Relaxed crystal structures

TbCrO4 (Cmc21), relaxed in r2SCAN+U:
{"group": "Cmc2_1", "cell": {"a": 3.628, "b": 13.308, "c": 5.633}, "sites": [["Tb", "4a", 0, 0.8437, 0.46], ["Cr", "4a", 0, 0.4085, 0.0126], ["O", "4a", 0, 0.341, 0.7689], ["O", "4a", 0, 0.2981, 0.2301], ["O", "4a", 0, 0.4648, 0.4306], ["O", "4a", 0, 0.9148, 0.0831]]}

TbCrO4 (P21/c), relaxed in r2SCAN+U:
{"group": "P2_1/c", "cell": {"a": 7.164, "b": 5.633, "c": 7.387, "beta": 92.3}, "sites": [["Tb", "4e", 0.3468, 0.8026, 0.1286], ["Cr", "4e", 0.2005, 0.2442, 0.3642], ["O", "4e", 0.2314, 0.1752, 0.1224], ["O", "4e", 0.0246, 0.7413, 0.1362], ["O", "4e", 0.359, 0.4977, 0.3457], ["O", "4e", 0.3256, -0.0167, 0.4087]]}

TbCrO4 (P21/c), relaxed in r2SCAN+U:
{"group": "P2_1/n", "cell": {"a": 6.762, "b": 6.952, "c": 6.525, "beta": 105.92}, "sites": [["Tb", "4e", 0.2785, 0.1494, 0.0897], ["Cr", "4e", 0.3007, 0.1622, 0.6129], ["O", "4e", 0.2509, 0.9932, 0.4146], ["O", "4e", 0.3988, 0.35, 0.512], ["O", "4e", 0.484, 0.1079, 0.8396], ["O", "4e", 0.1083, 0.2071, 0.7277]]}
